Relaxed surfaces of Zn2Sn2As3N (C2)

Miller indices refer to the conventional cell with roughly a = 12.5 Å, b = 5.7 Å, c = 5.6 Å, beta = 116.3°. A slab's termination, or an adsorbate's site, needn't be the most stable one. Unless it was free, the lattice is the bulk crystal's, which may come from another functional.

A (31-1) slab with C added as an adsorbate (9 As, 1 C, 3 N, 6 Sn and 6 Zn atoms), relaxed in RPBE with the first 13 atoms held:
25
Lattice="6.9814 0 0 -0.0075 8.0975 0 0 0 22.0211" pbc="T T F"
Sn 5.518 5.496 5.661
Sn 2.175 7.758 5.893
Zn 2.237 3.14 6.662
Zn 5.22 1.321 6.815
As 6.701 3.312 6.8
N 3.202 1.371 7.049
As 3.147 5.395 7.011
As 6.704 7.486 7.116
Sn 3.094 1.226 9.168
Sn 6.606 3.464 9.451
Zn 6.7 6.912 9.514
Zn 2.644 5.274 9.587
As 4.244 7.133 10.107
N 0.668 5.211 10.21
As 0.73 1.235 10.458
As 4.133 3.403 10.454
Sn 0.813 4.922 12.32
Zn 3.977 2.169 12.536
As 1.416 2.303 12.636
Sn 4.107 7.147 12.865
C 2.031 6.462 13.312
Zn 6.493 1.199 13.641
N 4.644 0.88 13.766
As 5.888 5.494 14.114
As 0.82 7.109 14.565

A (31-1) slab (9 As, 3 N, 6 Sn and 6 Zn atoms), relaxed in RPBE with the first 13 atoms held:
24
Lattice="6.9814 0 0 -0.0075 8.0975 0 0 0 22.0211" pbc="T T F"
Sn 5.518 5.496 5.661
Sn 2.175 7.758 5.893
Zn 2.237 3.14 6.662
Zn 5.22 1.321 6.815
As 6.701 3.312 6.8
N 3.202 1.371 7.049
As 3.147 5.395 7.011
As 6.704 7.486 7.116
Sn 3.094 1.226 9.168
Sn 6.606 3.464 9.451
Zn 6.7 6.912 9.514
Zn 2.644 5.274 9.587
As 4.244 7.133 10.107
N 0.665 5.212 10.232
As 4.143 3.403 10.411
As 0.77 1.252 10.506
Sn 0.725 4.833 12.36
Zn 4.192 2.185 12.502
As 1.55 2.24 12.686
Sn 4.274 7.151 12.855
N 5.026 0.841 13.527
Zn 6.92 0.591 13.674
As 5.746 5.251 14.122
As 1.008 6.531 14.406

A (001) slab with C added as an adsorbate (12 As, 1 C, 4 N, 8 Sn and 8 Zn atoms), relaxed in RPBE with the first 21 atoms held:
33
Lattice="5.7551 0 0 0 12.5988 0 0 0 24.5033" pbc="T T F"
As 3.821 1.099 5.834
As 3.502 3.53 6.639
As 1.06 10.038 6.767
Zn 5.657 1.47 7.224
Zn 2.724 8.49 7.496
Sn 5.47 5.845 7.602
Sn 2.529 12.193 7.799
N 4.106 7.568 8.466
N 1.262 1.217 8.563
Sn 2.457 2.996 8.989
Sn 5.334 9.295 8.989
As 1.195 5.138 9.889
As 4.073 11.437 9.889
Zn 0.003 0.69 10.024
Zn 2.88 6.989 10.024
As 4.181 2.514 11.002
As 1.304 8.813 11.002
Zn 0.003 4.338 11.98
Zn 2.88 10.637 11.98
As 4.073 6.189 12.114
As 1.195 12.488 12.114
Sn 2.549 1.925 13.023
Sn 5.377 8.3 13.061
N 4.131 10.07 13.437
N 1.257 3.642 13.483
Sn 5.34 11.757 14.133
Sn 2.882 4.983 14.32
Zn 5.533 2.898 14.488
C 0.842 8.499 14.928
Zn 2.874 9.649 14.859
As 3.961 1.246 15.24
As 2.083 7.289 15.662
As 0.788 10.198 15.977

A (001) slab with C added as an adsorbate (12 As, 1 C, 4 N, 8 Sn and 8 Zn atoms), relaxed in RPBE with the first 21 atoms held:
33
Lattice="5.7551 0 0 0 12.5988 0 0 0 24.5033" pbc="T T F"
As 3.821 1.099 5.834
As 3.502 3.53 6.639
As 1.06 10.038 6.767
Zn 5.657 1.47 7.224
Zn 2.724 8.49 7.496
Sn 5.47 5.845 7.602
Sn 2.529 12.193 7.799
N 4.106 7.568 8.466
N 1.262 1.217 8.563
Sn 2.457 2.996 8.989
Sn 5.334 9.295 8.989
As 1.195 5.138 9.889
As 4.073 11.437 9.889
Zn 0.003 0.69 10.024
Zn 2.88 6.989 10.024
As 4.181 2.514 11.002
As 1.304 8.813 11.002
Zn 0.003 4.338 11.98
Zn 2.88 10.637 11.98
As 4.073 6.189 12.114
As 1.195 12.488 12.114
Sn 2.56 1.981 13.027
Sn 5.447 8.207 13.012
N 1.244 3.685 13.492
N 4.194 10.049 13.483
Sn 5.428 11.731 14.176
Sn 2.44 5.476 14.403
Zn 5.649 2.764 14.482
C 1.056 7.385 14.514
Zn 2.826 10.044 14.833
As 3.976 1.252 15.251
As 1.327 8.107 16.177
As 1.036 10.657 16.292

A (001) slab with As2NSn2Zn2 beyond the crystal's formula (8 As, 3 N, 6 Sn and 6 Zn atoms), relaxed in r2SCAN:
23
Lattice="5.6205 0 0 -2.8103 6.1779 0 0 0 27.3623" pbc="T T F"
As 3.818 3.602 7.019
Sn -0.398 5.935 7.831
Zn -0.147 2.211 7.858
N 1.201 1.314 8.831
Sn 2.51 3.025 9.228
As 1.08 5.072 9.94
Zn -0.011 0.609 10.305
As 4.136 2.489 11.22
Zn 0.062 4.27 12.094
As -1.597 6.074 12.285
Sn 2.419 2.026 13.148
N 1.226 3.725 13.681
Sn 2.419 5.424 14.214
As 4.024 1.377 15.077
Zn 0.062 3.18 15.268
As -1.485 4.962 16.142
Zn 2.799 0.664 17.057
As 1.08 2.379 17.423
Sn 2.51 4.425 18.134
N 1.201 6.136 18.531
Sn -0.398 1.516 19.531
Zn -0.147 5.239 19.504
As 3.818 3.848 20.343

A (001) slab with Sn2 beyond the crystal's formula (12 As, 4 N, 10 Sn and 8 Zn atoms), relaxed in r2SCAN:
34
Lattice="5.6205 0 0 0 12.3559 0 0 0 28.2065" pbc="T T F"
Sn 2.366 4.74 8.671
As 3.98 2.669 9.018
As 1.002 12.274 9.979
As 4.104 6.138 10.179
Zn 5.419 4.07 10.427
Sn 5.331 8.578 10.632
Zn 2.646 10.824 10.781
Sn 2.395 1.993 10.993
N 1.269 3.697 11.707
N 4.027 9.976 11.743
Sn 2.451 5.466 12.156
Sn 5.299 11.662 12.189
As 1.064 7.559 12.791
As 4.003 1.398 12.963
Zn 2.823 9.227 13.223
Zn 0.074 3.157 13.29
As 4.138 4.967 14.103
As 1.368 11.145 14.103
Zn 0.074 6.777 14.916
Zn 2.823 0.707 14.984
As 4.003 8.535 15.244
As 1.064 2.375 15.416
Sn 5.299 10.628 16.018
Sn 2.451 4.468 16.051
N 1.269 6.237 16.5
N 4.027 12.314 16.463
Sn 2.395 7.94 17.214
Zn 2.646 11.465 17.425
Sn 5.331 1.355 17.575
Zn 5.419 5.863 17.78
As 4.104 3.796 18.027
As 1.002 10.015 18.228
As 3.98 7.264 19.188
Sn 2.366 5.194 19.535

A (001) slab with AsZn2 beyond the crystal's formula (7 As, 2 N, 4 Sn and 6 Zn atoms), relaxed in r2SCAN:
19
Lattice="5.6205 0 0 -2.8103 6.1779 0 0 0 26.1581" pbc="T T F"
As 3.852 2.758 7.786
Zn -0.354 0.972 8.065
As -1.441 6.001 9.119
Zn -0.172 3.836 9.267
Sn 2.518 2.046 9.974
N 1.26 3.674 10.587
Sn 2.499 5.376 11.113
As 4.097 1.352 11.93
Zn 0.102 3.154 12.203
As -1.393 4.967 13.079
Zn 2.912 0.601 13.955
As 1.286 2.404 14.228
Sn 2.499 4.558 15.045
N 4.07 0.081 15.572
Sn -0.292 1.71 16.184
Zn -0.172 6.098 16.891
As -1.441 3.932 17.039
Zn 2.457 2.784 18.093
As 1.042 0.998 18.373

A (001) slab with As2Sn4Zn2 beyond the crystal's formula (14 As, 4 N, 12 Sn and 10 Zn atoms), relaxed in r2SCAN:
40
Lattice="5.6205 0 0 0 12.3559 0 0 0 27.3623" pbc="T T F"
As 3.862 3.628 7.105
Zn 5.513 2.225 7.935
Sn 2.134 11.846 7.944
Sn 4.512 5.863 8.667
Sn 0.142 9.485 8.782
N 1.211 1.279 8.898
Sn 2.54 2.89 9.256
As 3.963 11.134 9.826
As 1.058 4.942 9.925
Zn 5.596 0.548 10.366
Zn 2.46 6.735 10.646
As 1.37 8.832 11.11
As 4.172 2.442 11.257
Zn 0.091 4.226 12.109
Zn 3.023 10.446 12.068
As 4.102 6.089 12.301
As 1.281 12.204 12.319
Sn 5.34 8.259 13.065
Sn 2.439 2 13.157
N 1.271 3.725 13.681
N 4.137 9.903 13.681
Sn 2.439 5.45 14.205
Sn 5.34 11.547 14.298
As 1.281 7.602 15.043
As 4.102 1.362 15.062
Zn 0.091 3.224 15.253
Zn 3.023 9.36 15.294
As 4.172 5.008 16.105
As 1.37 10.974 16.252
Zn 2.46 0.715 16.716
Zn 5.596 6.902 16.997
As 1.058 2.508 17.437
As 3.963 8.672 17.536
Sn 2.54 4.56 18.106
N 1.211 6.172 18.464
Sn 0.142 10.321 18.58
Sn 4.512 1.587 18.695
Zn 5.513 5.225 19.428
Sn 2.134 7.96 19.418
As 3.862 3.822 20.257

A (31-1) slab with O added as an adsorbate (9 As, 3 N, 1 O, 6 Sn and 6 Zn atoms), relaxed in RPBE with the first 13 atoms held:
25
Lattice="6.9814 0 0 -0.0075 8.0975 0 0 0 22.0211" pbc="T T F"
Sn 5.518 5.496 5.661
Sn 2.175 7.758 5.893
Zn 2.237 3.14 6.662
Zn 5.22 1.321 6.815
As 6.701 3.312 6.8
N 3.202 1.371 7.049
As 3.147 5.395 7.011
As 6.704 7.486 7.116
Sn 3.094 1.226 9.168
Sn 6.606 3.464 9.451
Zn 6.7 6.912 9.514
Zn 2.644 5.274 9.587
As 4.244 7.133 10.107
N 0.682 5.186 10.245
As 0.755 1.242 10.47
As 4.209 3.554 10.627
Sn 0.62 4.806 12.382
As 1.412 2.21 12.669
Sn 3.892 7.061 12.786
Zn 3.933 2.094 12.94
As 4.962 4.479 12.944
N 4.831 0.581 13.664
Zn 6.711 0.698 13.804
As 1.83 6.231 14.454
O 0.76 7.537 14.849

A (001) slab with O added as an adsorbate (12 As, 4 N, 1 O, 8 Sn and 8 Zn atoms), relaxed in RPBE with the first 21 atoms held:
33
Lattice="5.7551 0 0 0 12.5988 0 0 0 24.5033" pbc="T T F"
As 3.821 1.099 5.834
As 3.502 3.53 6.639
As 1.06 10.038 6.767
Zn 5.657 1.47 7.224
Zn 2.724 8.49 7.496
Sn 5.47 5.845 7.602
Sn 2.529 12.193 7.799
N 4.106 7.568 8.466
N 1.262 1.217 8.563
Sn 2.457 2.996 8.989
Sn 5.334 9.295 8.989
As 1.195 5.138 9.889
As 4.073 11.437 9.889
Zn 0.003 0.69 10.024
Zn 2.88 6.989 10.024
As 4.181 2.514 11.002
As 1.304 8.813 11.002
Zn 0.003 4.338 11.98
Zn 2.88 10.637 11.98
As 4.073 6.189 12.114
As 1.195 12.488 12.114
Sn 2.571 1.964 13.033
Sn 5.328 8.29 13.008
N 4.124 10.06 13.427
N 1.299 3.716 13.511
Sn 5.401 11.673 14.175
Sn 2.851 5.306 14.429
Zn 5.702 2.765 14.485
Zn 2.784 9.547 14.759
O 2.243 7.45 14.968
As 4.017 1.239 15.246
As 0.513 7.866 15.522
As 0.926 10.262 16.159

A (001) slab with O added as an adsorbate (12 As, 4 N, 1 O, 8 Sn and 8 Zn atoms), relaxed in RPBE with the first 21 atoms held:
33
Lattice="5.7551 0 0 0 12.5988 0 0 0 24.5033" pbc="T T F"
As 3.821 1.099 5.834
As 3.502 3.53 6.639
As 1.06 10.038 6.767
Zn 5.657 1.47 7.224
Zn 2.724 8.49 7.496
Sn 5.47 5.845 7.602
Sn 2.529 12.193 7.799
N 4.106 7.568 8.466
N 1.262 1.217 8.563
Sn 2.457 2.996 8.989
Sn 5.334 9.295 8.989
As 1.195 5.138 9.889
As 4.073 11.437 9.889
Zn 0.003 0.69 10.024
Zn 2.88 6.989 10.024
As 4.181 2.514 11.002
As 1.304 8.813 11.002
Zn 0.003 4.338 11.98
Zn 2.88 10.637 11.98
As 4.073 6.189 12.114
As 1.195 12.488 12.114
Sn 2.594 1.927 13.012
Sn 5.413 8.31 13.003
N 4.146 10.06 13.393
N 1.299 3.671 13.473
Sn 5.399 11.669 14.221
Sn 2.632 5.261 14.356
Zn 5.698 2.734 14.46
Zn 3.04 9.322 14.886
As 3.98 1.284 15.237
As 1.048 8.005 15.275
O 4.079 9.641 16.545
As 0.023 10.027 16.518

A (001) slab with CO added as an adsorbate (12 As, 1 C, 4 N, 1 O, 8 Sn and 8 Zn atoms), relaxed in RPBE with the first 21 atoms held:
34
Lattice="5.7551 0 0 0 12.5988 0 0 0 24.5033" pbc="T T F"
As 3.821 1.099 5.834
As 3.502 3.53 6.639
As 1.06 10.038 6.767
Zn 5.657 1.47 7.224
Zn 2.724 8.49 7.496
Sn 5.47 5.845 7.602
Sn 2.529 12.193 7.799
N 4.106 7.568 8.466
N 1.262 1.217 8.563
Sn 2.457 2.996 8.989
Sn 5.334 9.295 8.989
As 1.195 5.138 9.889
As 4.073 11.437 9.889
Zn 0.003 0.69 10.024
Zn 2.88 6.989 10.024
As 4.181 2.514 11.002
As 1.304 8.813 11.002
Zn 0.003 4.338 11.98
Zn 2.88 10.637 11.98
As 4.073 6.189 12.114
As 1.195 12.488 12.114
Sn 2.522 1.995 13.002
Sn 5.48 8.205 13.045
N 1.254 3.705 13.487
N 4.155 10.021 13.496
Sn 5.238 11.811 14.132
Sn 2.684 5.284 14.377
Zn 5.59 2.872 14.473
Zn 2.783 9.163 14.593
As 3.908 1.354 15.222
As 1.147 7.52 15.207
As 0.817 10.759 16.292
C 0.976 12.428 17.053
O 1.116 0.807 17.676

A (001) slab with CO added as an adsorbate (12 As, 1 C, 4 N, 1 O, 8 Sn and 8 Zn atoms), relaxed in RPBE with the first 21 atoms held:
34
Lattice="5.7551 0 0 0 12.5988 0 0 0 24.5033" pbc="T T F"
As 3.821 1.099 5.834
As 3.502 3.53 6.639
As 1.06 10.038 6.767
Zn 5.657 1.47 7.224
Zn 2.724 8.49 7.496
Sn 5.47 5.845 7.602
Sn 2.529 12.193 7.799
N 4.106 7.568 8.466
N 1.262 1.217 8.563
Sn 2.457 2.996 8.989
Sn 5.334 9.295 8.989
As 1.195 5.138 9.889
As 4.073 11.437 9.889
Zn 0.003 0.69 10.024
Zn 2.88 6.989 10.024
As 4.181 2.514 11.002
As 1.304 8.813 11.002
Zn 0.003 4.338 11.98
Zn 2.88 10.637 11.98
As 4.073 6.189 12.114
As 1.195 12.488 12.114
Sn 2.588 1.947 13.029
Sn 5.375 8.285 13.008
N 4.128 10.046 13.436
N 1.303 3.697 13.498
Sn 5.409 11.667 14.162
Sn 2.628 5.373 14.362
Zn 5.707 2.748 14.479
Zn 2.95 9.614 14.963
As 4.022 1.238 15.247
As 0.75 7.861 15.351
As 0.953 10.303 16.126
C 3.938 8.568 16.662
O 3.924 8.187 17.748

A (31-1) slab with H added as an adsorbate (9 As, 1 H, 3 N, 6 Sn and 6 Zn atoms), relaxed in RPBE with the first 13 atoms held:
25
Lattice="6.9814 0 0 -0.0075 8.0975 0 0 0 22.0211" pbc="T T F"
Sn 5.518 5.496 5.661
Sn 2.175 7.758 5.893
Zn 2.237 3.14 6.662
Zn 5.22 1.321 6.815
As 6.701 3.312 6.8
N 3.202 1.371 7.049
As 3.147 5.395 7.011
As 6.704 7.486 7.116
Sn 3.094 1.226 9.168
Sn 6.606 3.464 9.451
Zn 6.7 6.912 9.514
Zn 2.644 5.274 9.587
As 4.244 7.133 10.107
N 0.651 5.223 10.232
As 4.13 3.378 10.374
As 0.779 1.301 10.542
Sn 0.508 4.945 12.409
As 1.535 2.431 12.689
Zn 4.191 2.578 12.776
Sn 3.92 7.075 12.769
Zn 0.003 0.55 13.37
N 4.982 0.778 13.469
As 5.14 4.825 13.672
As 1.549 6.803 13.997
H 4.783 0.792 14.482

A (31-1) slab with H added as an adsorbate (9 As, 1 H, 3 N, 6 Sn and 6 Zn atoms), relaxed in RPBE with the first 13 atoms held:
25
Lattice="6.9814 0 0 -0.0075 8.0975 0 0 0 22.0211" pbc="T T F"
Sn 5.518 5.496 5.661
Sn 2.175 7.758 5.893
Zn 2.237 3.14 6.662
Zn 5.22 1.321 6.815
As 6.701 3.312 6.8
N 3.202 1.371 7.049
As 3.147 5.395 7.011
As 6.704 7.486 7.116
Sn 3.094 1.226 9.168
Sn 6.606 3.464 9.451
Zn 6.7 6.912 9.514
Zn 2.644 5.274 9.587
As 4.244 7.133 10.107
N 0.651 5.234 10.238
As 4.123 3.384 10.345
As 0.816 1.334 10.577
H 5.325 0.877 12
Sn 0.524 4.98 12.422
As 1.567 2.479 12.735
Zn 4.173 2.726 12.846
Sn 3.939 7.098 12.787
N 5.123 0.847 13.017
Zn 0.08 0.564 13.484
As 5.181 4.895 13.746
As 1.601 6.8 14.065
